Relaxed surfaces of N2Ca3 (Ia-3)

Miller indices refer to the conventional cell with roughly a = 11.5 Å. A slab's termination, or an adsorbate's site, needn't be the most stable one. Unless it was free, the lattice is the bulk crystal's, which may come from another functional.

A (111) slab (96 Ca and 64 N atoms), relaxed in r2SCAN:
160
Lattice="16.1247 0 0 8.0623 13.9644 0 0 0 27.214" pbc="T T F"
Ca 6.171 3.441 7.577
Ca 10.06 3.623 7.577
Ca 7.957 6.9 7.577
Ca 8.321 0.074 7.921
Ca 3.966 6.721 7.921
Ca 11.9 7.169 7.921
Ca 16.363 7.054 7.986
Ca 14.052 10.231 7.986
Ca 17.959 10.644 7.986
Ca 18.243 3.701 8.082
Ca 10.208 10.28 8.082
Ca 19.923 13.948 8.082
N 8.062 4.655 8.467
N 14.108 7.842 8.458
N 18.405 8.297 8.458
N 15.862 11.79 8.458
N 6.46 1.38 8.615
N 11.699 4.905 8.615
N 6.027 7.68 8.615
N 16.273 4.772 8.74
N 12.121 11.45 8.74
N 19.98 11.707 8.74
N 10.107 1.541 8.77
N 4.343 4.441 8.77
N 9.737 7.982 8.77
N 13.717 0.903 9.108
N 1.986 1.634 9.108
Ca 15.746 2.229 9.131
N 8.484 11.427 9.108
Ca 22.446 12.522 9.131
Ca 10.182 13.177 9.131
Ca 14.014 5.492 9.298
Ca 20.486 9.391 9.298
Ca 13.874 13.046 9.298
Ca 4.31 2.046 9.616
Ca 12.197 2.71 9.616
Ca 7.679 9.208 9.616
Ca 8.098 2.515 9.845
Ca 6.191 5.694 9.845
Ca 9.898 5.756 9.845
Ca 17.945 8.167 10.8
Ca 14.225 8.304 10.8
Ca 16.204 11.458 10.8
Ca 16.486 4.772 11.093
Ca 12.014 11.266 11.093
Ca 19.874 11.892 11.093
Ca 10.288 0.837 11.298
Ca 3.643 4.636 11.298
Ca 10.256 8.491 11.298
Ca 14.008 0.834 11.417
Ca 1.781 1.416 11.417
Ca 8.398 11.714 11.417
N 15.756 2.513 11.708
N 14.424 6.001 11.675
N 19.841 9.491 11.675
N 14.109 12.437 11.675
N 22.195 12.389 11.708
N 10.423 13.028 11.708
N 12.053 2.322 11.991
N 4.047 2.365 11.991
N 8.087 9.277 11.991
N 16.125 9.31 11.997
N 8.428 2.166 12.193
N 5.725 5.583 12.193
N 10.035 6.215 12.193
N 18.166 6.168 12.229
N 12.383 9.112 12.229
N 17.824 12.648 12.229
Ca 4.381 0.005 12.627
Ca 6.231 3.224 12.563
Ca 10.218 3.784 12.563
Ca 13.93 3.791 12.627
Ca 7.739 6.957 12.563
Ca 5.876 10.168 12.627
Ca 12.388 6.745 12.795
Ca 20.214 7.356 12.795
Ca 15.772 13.828 12.795
Ca 16.081 7.133 13.117
Ca 14.261 10.436 13.117
Ca 18.032 10.361 13.117
Ca 16.168 2.177 14.097
Ca 9.926 12.838 14.097
Ca 22.28 12.913 14.097
Ca 12.035 1.953 14.419
Ca 3.736 2.565 14.419
Ca 8.415 9.446 14.419
Ca 18.319 5.518 14.587
Ca 11.744 9.305 14.587
Ca 18.311 13.106 14.587
Ca 8.386 2.353 14.651
Ca 5.907 5.525 14.651
Ca 9.894 6.086 14.651
N 3.741 0.197 14.985
N 6.09 3.094 15.021
N 14.083 3.142 14.985
N 10.4 3.727 15.021
N 7.697 7.143 15.021
N 6.363 10.626 14.985
N 0 0 15.217
N 8.037 0.033 15.223
N 12.078 6.944 15.223
N 4.072 6.987 15.223
N 17.825 3.309 15.539
N 16.494 6.797 15.506
N 13.764 10.246 15.506
N 10.078 10.837 15.539
N 18.116 10.885 15.506
N 20.471 13.783 15.539
Ca 14.343 7.893 15.797
Ca 18.242 8.475 15.797
Ca 15.789 11.56 15.797
Ca 5.869 0.819 15.916
Ca 12.481 4.673 15.916
Ca 5.837 8.472 15.916
Ca 15.763 4.538 16.121
Ca 20.438 11.382 16.121
Ca 12.173 12.008 16.121
Ca 1.9 1.006 16.414
Ca 14.304 1.142 16.414
Ca 7.983 11.816 16.414
Ca 6.227 3.553 17.369
Ca 9.934 3.616 17.369
Ca 8.026 6.795 17.369
Ca 8.445 0.101 17.598
Ca 3.927 6.6 17.598
Ca 11.814 7.263 17.598
Ca 18.235 3.817 17.916
Ca 10.313 10.228 17.916
Ca 19.826 13.883 17.916
Ca 16.503 7.08 18.083
N 14.139 7.676 18.106
N 18.533 8.407 18.106
Ca 14.005 10.097 18.083
Ca 17.866 10.752 18.083
N 15.703 11.847 18.106
N 6.388 1.327 18.444
N 11.781 4.868 18.444
N 6.018 7.769 18.444
N 15.976 4.537 18.474
N 20.332 11.567 18.474
N 12.066 11.824 18.474
N 10.097 1.63 18.599
N 4.425 4.405 18.599
N 9.664 7.929 18.599
N 8.062 4.655 18.747
N 13.845 1.013 18.756
N 2.017 1.468 18.756
N 8.325 11.484 18.756
Ca 14.007 5.609 19.132
Ca 20.389 9.326 19.132
Ca 13.979 12.994 19.132
Ca 15.886 2.256 19.228
Ca 22.353 12.63 19.228
Ca 10.135 13.043 19.228
Ca 4.224 2.141 19.293
Ca 12.159 2.588 19.293
Ca 7.804 9.236 19.293
Ca 8.168 2.409 19.637
Ca 6.065 5.686 19.637
Ca 9.954 5.869 19.637

A (332) slab (120 Ca and 80 N atoms), relaxed in r2SCAN with the first 76 atoms held:
200
Lattice="16.1247 0 0 0 18.9079 0 0 0 27.8934" pbc="T T F"
N 4.348 17.054 11.746
N 6.364 13.886 11.78
Ca 13.93 18.155 11.977
Ca 2.188 8.748 12.263
Ca 5.931 8.796 12.348
Ca 9.899 9.299 12.259
N 2.016 14.157 12.258
N 10.078 14.157 12.258
Ca 0.056 5.364 12.372
N 7.745 10.449 12.388
N 13.792 13.616 12.354
Ca 15.83 14.963 12.448
Ca 9.962 18.407 12.422
Ca 6.219 18.503 12.405
Ca 3.736 5.81 12.59
Ca 12.037 5.211 12.696
N 4.031 10.313 12.675
N 12.094 10.313 12.675
Ca 12.15 15.416 12.654
Ca 4.326 14.816 12.759
Ca 1.843 2.124 12.945
Ca 14.225 2.22 12.928
Ca 8.357 5.663 12.901
N 10.395 7.011 12.995
N 0.317 10.178 12.962
Ca 2.132 11.831 13.002
Ca 8.006 15.263 12.978
N 6.047 6.47 13.091
N 14.109 6.47 13.091
Ca 14.288 11.328 13.091
Ca 5.875 11.879 13.086
Ca 10.257 2.471 13.372
N 3.714 3.573 13.603
N 1.698 6.74 13.569
Ca 12.445 8.136 13.748
Ca 0.351 17.747 13.822
N 0 3.438 13.89
N 8.062 3.438 13.89
Ca 15.773 8.037 13.958
Ca 3.68 17.648 14.032
N 14.426 0.135 14.211
N 12.411 3.302 14.177
Ca 5.868 4.404 14.408
N 2.016 0.406 14.689
N 10.078 0.406 14.689
Ca 10.25 13.905 14.694
Ca 1.837 14.456 14.689
Ca 14.281 4.752 14.836
Ca 8.118 10.521 14.803
Ca 13.993 13.953 14.778
N 15.807 15.605 14.819
N 5.729 18.773 14.785
Ca 7.767 1.212 14.879
Ca 1.9 4.656 14.853
Ca 11.798 10.967 15.021
Ca 4.087 1.664 15.084
Ca 3.975 10.368 15.127
N 4.031 15.47 15.106
N 12.094 15.47 15.106
Ca 12.389 1.065 15.19
Ca 0.295 10.82 15.332
Ca 16.069 1.512 15.408
Ca 9.906 7.281 15.375
Ca 6.163 7.376 15.358
N 2.333 12.168 15.426
N 8.38 15.335 15.393
Ca 10.194 16.988 15.433
N 6.047 11.626 15.522
N 14.109 11.626 15.522
Ca 6.226 16.484 15.522
Ca 13.937 17.036 15.517
Ca 2.195 7.628 15.803
N 11.776 8.73 16.034
N 9.761 11.897 16
Ca 4.382 13.292 16.179
Ca 8.414 3.996 16.253
Ca 16.107 13.885 7.565
Ca 12.13 13.651 7.793
Ca 3.845 14.416 7.894
Ca 8.3 14.098 7.971
Ca 14.255 10.521 8.134
Ca 1.985 10.747 8.112
N 6.041 14.784 8.429
N 14.142 14.911 8.426
N 10.516 15.07 8.421
Ca 10.191 10.917 8.609
N 16.1 11.882 8.832
N 1.556 15.147 8.773
N 3.581 12.181 8.903
Ca 12.339 16.407 8.916
Ca 0.272 7.326 9.071
N 8.206 11.988 9.109
Ca 15.786 16.437 9.137
N 12.48 11.721 9.173
Ca 3.792 7.3 9.253
N 14.538 8.705 9.533
Ca 5.908 12.822 9.531
Ca 1.854 4.05 9.75
N 2.022 8.927 9.698
Ca 14.056 3.661 9.788
Ca 10.188 3.717 9.888
Ca 7.71 9.681 9.88
Ca 8.011 0.227 9.981
N 15.856 5.234 10.014
N 10.095 9.065 9.96
Ca 1.854 13.213 10.043
Ca 14.277 13.174 9.994
N 5.643 8.399 10.073
Ca 4.017 0.182 10.301
Ca 11.876 0.761 10.289
N 12.132 4.946 10.34
N 3.843 5.221 10.301
Ca 4.121 10.243 10.258
Ca 10.172 6.722 10.422
Ca 12.397 9.577 10.397
Ca 6.159 15.94 10.41
Ca 0.251 0.666 10.463
Ca 6.307 6.11 10.534
Ca 0.01 10.058 10.548
Ca 9.813 15.801 10.504
N 2.294 1.829 10.629
Ca 13.867 6.633 10.61
N 14.118 1.392 10.704
N 8.465 5.014 10.672
N 6.04 1.272 10.791
Ca 2.23 16.228 10.916
N 9.774 1.578 11.015
N 11.828 17.386 11.066
Ca 4.393 3.046 11.254
N 0.014 17.265 11.346
Ca 8.401 12.548 11.387
N 8.082 17.257 11.419
Ca 7.687 2.899 11.559
Ca 11.673 12.477 11.563
N 8.069 8.602 16.248
N 16.101 8.604 16.325
Ca 7.683 13.224 16.367
N 4.322 8.468 16.532
Ca 11.741 3.843 16.61
N 6.357 5.247 16.655
Ca 13.901 9.525 16.843
Ca 2.279 0.158 17.137
N 7.666 1.86 17.124
N 10.093 5.558 17.219
Ca 6.265 9.943 17.244
Ca 16.12 15.661 17.222
Ca 9.799 0.754 17.26
N 1.975 5.472 17.295
Ca 9.941 9.798 17.31
Ca 5.949 0.16 17.373
N 4.007 1.839 17.431
N 13.807 4.929 17.387
Ca 15.85 6.296 17.359
Ca 3.758 16.155 17.402
N 12.24 1.605 17.491
Ca 12.106 6.84 17.499
Ca 11.994 15.51 17.508
Ca 4.325 6.19 17.637
N 10.473 17.349 17.71
N 0.288 1.512 17.754
Ca 7.942 6.755 17.791
Ca 1.857 12.546 17.775
Ca 14.273 12.492 17.775
N 6.054 16.665 17.836
Ca 14.318 2.632 17.915
Ca 2.101 3.125 17.949
Ca 5.899 3.204 17.884
Ca 8.413 16.064 17.895
N 14.105 16.811 18.089
Ca 10.173 12.864 18.233
N 1.61 16.964 18.261
Ca 12.321 18.432 18.54
Ca 0.369 9.18 18.627
N 3.702 13.949 18.614
N 7.919 13.668 18.682
Ca 15.905 18.359 18.74
Ca 3.715 9.135 18.814
N 12.517 13.578 18.854
N 16.119 13.815 18.932
N 14.431 10.511 19.238
Ca 5.941 14.793 19.176
N 1.977 10.853 19.336
N 10.127 10.8 19.496
Ca 10.095 5.663 19.628
N 15.691 7.088 19.582
N 5.767 10.317 19.552
Ca 14.154 14.999 19.647
Ca 1.899 15.134 19.639
Ca 13.894 5.572 19.693
N 4.048 7.097 19.732
Ca 1.922 6.286 19.764
Ca 7.817 11.567 19.82
N 12.093 7.09 19.874
Ca 4.067 11.888 19.9
N 8.431 7.244 19.982
Ca 12.284 11.552 19.968
Ca 0.082 11.801 20.232
Ca 6.19 8.014 20.436
Ca 13.962 8.468 20.36
Ca 10.156 8.626 20.445

A (211) slab (72 Ca and 48 N atoms), relaxed in r2SCAN with the first 48 atoms held:
120
Lattice="9.8743 0 0 0 16.1247 0 0 0 28.9844" pbc="T T F"
N 0.259 0.317 11.982
Ca 7.45 11.742 12.027
N 0 4.031 12.165
Ca 7.261 8.414 12.161
N 0 12.094 12.165
Ca 2.614 15.773 12.169
N 9.615 7.745 12.348
Ca 2.424 12.445 12.303
Ca 0.678 9.899 13.026
Ca 5.905 14.281 13.022
N 3.551 1.698 13.145
Ca 5.997 1.9 13.055
Ca 1.16 5.931 13.197
Ca 1.16 2.188 13.294
N 3.032 10.395 13.512
Ca 5.997 5.868 13.566
N 3.551 6.047 13.695
N 3.551 14.109 13.695
Ca 9.007 16.069 14.119
Ca 8.714 4.087 14.326
Ca 4.159 8.357 14.257
N 6.842 12.411 14.309
N 6.583 0 14.492
Ca 3.878 3.736 14.456
N 6.583 8.062 14.492
Ca 9.288 12.389 14.529
N 6.324 3.714 14.675
Ca 9.007 7.767 14.727
Ca 4.451 12.037 14.659
Ca 4.159 0.056 14.865
N 9.615 2.016 15.289
N 9.615 10.078 15.289
Ca 7.169 10.257 15.419
N 0.259 5.729 15.473
Ca 2.132 13.937 15.69
Ca 2.132 10.194 15.788
N 9.615 14.426 15.839
Ca 7.169 14.225 15.93
Ca 7.261 1.843 15.962
Ca 2.614 6.226 15.958
N 3.551 8.38 16.636
Ca 0.867 3.68 16.682
Ca 0.678 0.351 16.816
N 3.291 4.031 16.82
Ca 5.905 7.711 16.824
N 3.291 12.094 16.82
Ca 5.715 4.382 16.958
N 3.032 15.807 17.003
Ca 9.481 7.945 7.52
Ca 9.421 4.539 7.553
Ca 8.557 14.161 8.035
Ca 7.507 1.834 8.341
Ca 2.785 6.155 8.438
Ca 2.595 9.98 8.448
N 0.219 9.744 8.722
N 0.424 6.199 8.844
N 9.499 2.825 8.901
Ca 2.84 14.091 8.921
N 8.13 16.041 9.026
Ca 7.922 10.648 9.071
N 0.655 14.131 9.086
Ca 0.603 0.387 9.313
Ca 5.698 7.975 9.464
N 3.53 4.497 9.847
N 3.326 8.084 9.758
Ca 5.317 12.152 9.787
Ca 5.854 4.349 9.918
Ca 0.651 11.931 9.871
N 7.513 12.864 9.857
N 3.054 11.693 9.983
Ca 6.021 15.841 10.044
N 3.62 15.924 10.027
Ca 1.227 3.989 10.14
Ca 0.909 8.104 10.294
N 6.302 2.163 10.603
N 6.282 9.98 10.592
Ca 3.914 2.068 10.653
N 6.792 13.627 10.86
Ca 8.694 5.809 10.98
Ca 9.139 14.432 11.048
Ca 8.675 2.093 11.081
N 6.334 6.39 11.154
Ca 3.957 9.879 11.318
Ca 3.881 6.22 11.359
Ca 9.262 9.95 17.637
Ca 9.139 6.225 17.665
N 6.839 9.728 17.802
Ca 4.095 1.716 17.864
Ca 4.554 14.021 17.92
Ca 4.528 10.374 18.026
N 6.436 2.467 18.094
Ca 9.308 14.032 18.326
N 6.951 14.108 18.321
N 6.753 6.105 18.494
Ca 2.33 8.084 18.733
Ca 7.216 0.341 18.934
Ca 2.11 12.029 18.913
N 9.796 0.147 19.047
N 0.133 4.414 19
Ca 7.168 11.863 19.004
Ca 2.572 4.299 19.104
N 9.638 11.676 19.145
N 9.761 8.051 19.216
Ca 7.716 3.958 19.264
Ca 7.436 8.202 19.523
Ca 2.59 15.851 19.513
N 4.853 12.29 19.647
N 2.738 2.116 19.83
N 5.005 0.011 19.946
Ca 0.503 2.094 20.065
N 3.834 13.15 20.12
Ca 5.133 5.919 20.158
N 2.903 6.416 20.316
N 2.713 9.884 20.295
Ca 0.521 6.158 20.538
Ca 0.387 10.019 20.607
Ca 5.818 14.285 20.658
Ca 4.642 1.888 20.938
Ca 4.013 11.295 21.466
Ca 3.237 8.117 21.718
